Relaxed structures: Mo0.5W0.5Se2 on WTeSe

In the stack, the two sheets are strained by up to about 3% to share a cell.

The stack (Mo14Se83Te27W41), relaxed in r2SCAN+rVV10:
165
Lattice="17.6367 0 0 -8.818 15.273 0 0 0 24.3369" pbc="T T F"
Te 1.96 0 6.989
Te 7.839 0 6.99
Te 13.717 0 6.989
Te -0.98 1.697 6.989
Te 4.899 1.697 6.99
Te 10.778 1.697 6.99
Te 1.96 3.394 6.989
Te 7.839 3.394 6.99
Te 13.718 3.394 6.989
Te -0.98 5.091 6.989
Te 4.899 5.091 6.99
Te 10.778 5.091 6.99
Te -3.919 6.788 6.99
Te 1.96 6.788 6.99
Te 7.839 6.788 6.99
Te -0.98 8.485 6.99
Te 4.899 8.485 6.99
Te 10.778 8.485 6.99
Te -3.919 10.182 6.99
Te 1.96 10.182 6.99
Te 7.839 10.182 6.99
Te -6.858 11.879 6.99
Te -0.98 11.879 6.99
Te 4.899 11.879 6.99
Te -3.919 13.576 6.99
Te 1.96 13.576 6.99
Te 7.839 13.576 6.989
W -0.001 -0.001 8.856
W 5.879 -0.001 8.859
W 11.756 0.001 8.858
W 2.94 1.696 8.855
W 8.818 1.697 8.858
W 14.697 1.698 8.855
W 0.001 3.394 8.854
W 5.88 3.393 8.858
W 11.757 3.395 8.857
W -2.939 5.092 8.857
W 2.941 5.091 8.858
W 8.819 5.091 8.86
W 0.002 6.789 8.856
W 5.88 6.788 8.859
W 11.758 6.789 8.858
W -2.938 8.486 8.857
W 2.94 8.485 8.858
W 8.818 8.485 8.859
W -5.879 10.181 8.859
W 0.001 10.182 8.859
W 5.878 10.182 8.859
W -2.939 11.878 8.857
W 2.939 11.88 8.857
W 8.818 11.878 8.857
W -5.879 13.574 8.856
W 0 13.576 8.857
W 5.878 13.576 8.856
Se 7.838 -0.001 10.484
Se 13.714 0.003 10.478
Se -0.98 1.698 10.474
Se 4.9 1.693 10.481
Se 10.777 1.7 10.482
Se 1.963 3.391 10.476
Se 7.84 3.393 10.485
Se 13.719 3.398 10.478
Se -0.976 5.093 10.477
Se 4.902 5.088 10.483
Se 10.779 5.094 10.484
Se -3.916 6.791 10.482
Se 1.963 6.787 10.481
Se 7.839 6.788 10.486
Se -0.977 8.486 10.483
Se 4.899 8.484 10.485
Se 10.778 8.486 10.485
Se -3.918 10.182 10.485
Se 1.96 10.183 10.485
Se 7.836 10.182 10.484
Se -0.979 11.879 10.485
Se 4.896 11.88 10.482
Se 10.776 11.877 10.482
Se -3.92 13.572 10.483
Se 1.958 13.578 10.484
Se 7.834 13.575 10.477
Se -6.86 15.269 10.476
Se 2.203 0.538 14.026
Se 11.017 0.53 14.017
Se 7.87 1.626 14.018
Se 16.686 1.624 14.026
Se 4.717 2.72 14.018
Se 13.538 2.712 14.025
Se 1.569 3.81 14.027
Se 10.385 3.804 14.016
Se -1.585 4.896 14.022
Se 7.239 4.899 14.017
Se 4.086 5.991 14.017
Se 12.906 5.986 14.021
Se 0.937 7.08 14.022
Se 9.756 7.078 14.014
Se -2.215 8.17 14.016
Se 6.611 8.171 14.018
Se 3.458 9.261 14.015
Se 12.279 9.261 14.017
Se 0.311 10.352 14.017
Se 9.13 10.351 14.016
Se -2.841 11.444 14.015
Se 5.985 11.442 14.021
Se -5.984 12.536 14.02
Se 2.83 12.531 14.015
Se -0.317 13.625 14.017
Se 8.501 13.625 14.023
Se -3.47 14.719 14.017
Se 5.353 14.712 14.025
Mo 0.305 0.169 15.677
W 9.135 0.171 15.672
Mo 5.973 1.261 15.673
W 14.804 1.261 15.675
Mo 11.641 2.349 15.674
W 2.837 2.354 15.675
Mo -0.327 3.442 15.677
W 8.504 3.444 15.672
Mo 5.343 4.534 15.673
W 14.173 4.534 15.674
W 2.206 5.627 15.675
Mo 11.011 5.623 15.673
Mo -0.957 6.715 15.674
W 7.875 6.717 15.672
W -4.093 7.808 15.673
Mo 4.713 7.806 15.673
W 1.576 8.899 15.672
Mo 10.383 8.896 15.673
Mo -1.586 9.987 15.672
W 7.247 9.989 15.673
W -4.722 11.08 15.672
Mo 4.084 11.078 15.673
W 0.947 12.171 15.671
Mo 9.754 12.169 15.674
Mo -2.215 13.26 15.672
W 6.617 13.261 15.675
Mo 3.454 14.35 15.674
W -5.351 14.354 15.674
Se 2.201 0.534 17.326
Se 11.016 0.533 17.328
Se 7.87 1.625 17.325
Se 16.685 1.624 17.329
Se 4.718 2.715 17.329
Se 13.539 2.716 17.326
Se 1.571 3.806 17.326
Se 10.386 3.806 17.328
Se -1.581 4.897 17.329
Se 7.24 4.898 17.325
Se 4.088 5.988 17.328
Se 12.91 5.989 17.325
Se 0.941 7.08 17.325
Se 9.757 7.079 17.328
Se -2.211 8.17 17.328
Se 6.61 8.17 17.325
Se 3.458 9.261 17.328
Se 12.28 9.261 17.325
Se 0.312 10.352 17.325
Se 9.127 10.352 17.328
Se -2.841 11.442 17.328
Se 5.98 11.443 17.325
Se -5.987 12.534 17.325
Se 2.828 12.533 17.328
Se -0.318 13.625 17.325
Se 8.497 13.625 17.329
Se -3.471 14.716 17.328
Se 5.351 14.716 17.326
